Relaxed surfaces of La2As4Au2Tb (Cm)

Miller indices refer to the conventional cell with roughly a = 7.5 Å, b = 4.3 Å, c = 13.8 Å, beta = 97.8°. A slab's termination, or an adsorbate's site, needn't be the most stable one. Unless it was free, the lattice is the bulk crystal's, which may come from another functional.

A (001) slab (4 As, 2 Au, 2 La and 1 Tb atoms), relaxed in r2SCAN with the first 3 atoms held:
9
Lattice="4.3233 0 0 -2.1617 3.762 0 0 0 27.1615" pbc="T T F"
As 0 2.509 11.955
La 0 0.001 13.767
As 2.162 1.256 15.55
Au 0 2.498 7.946
As 2.162 3.758 8.208
La 2.162 1.251 10.136
Tb 0 2.512 17.207
As 0 0.004 18.947
Au 2.162 1.263 19.196
